Relaxed structures: MoTe2 on In2Se3-up

In the stack, the two sheets are strained by up to about 3% to share a cell.

The stack (In6Mo4Se9Te8), relaxed in r2SCAN+rVV10:
27
Lattice="7.035 0 0 3.5175 6.0925 0 0 0 28.0014" pbc="T T F"
Se 0 0 7.011
Se 3.517 2.031 7.011
Se 7.035 4.061 7.01
In 5.863 2.031 8.232
In 2.345 4.062 8.232
In 5.863 6.092 8.232
Se 2.346 0 10.753
Se 5.862 2.031 10.755
Se 2.345 4.061 10.754
In 8.205 2.031 12.425
In 4.691 4.064 12.425
In 8.208 6.09 12.425
Se 0.002 0.001 13.746
Se 3.514 2.029 13.727
Se 7.036 4.062 13.744
Te 3.832 2.203 17.414
Te 7.346 2.198 17.393
Te 5.584 5.249 17.393
Te 9.102 5.246 17.394
Mo 0.309 0.169 19.204
Mo 3.827 0.168 19.207
Mo 2.067 3.217 19.207
Mo 5.591 3.219 19.208
Te 3.828 2.201 21.012
Te 7.345 2.2 21.012
Te 5.586 5.248 21.012
Te 9.104 5.247 21.012
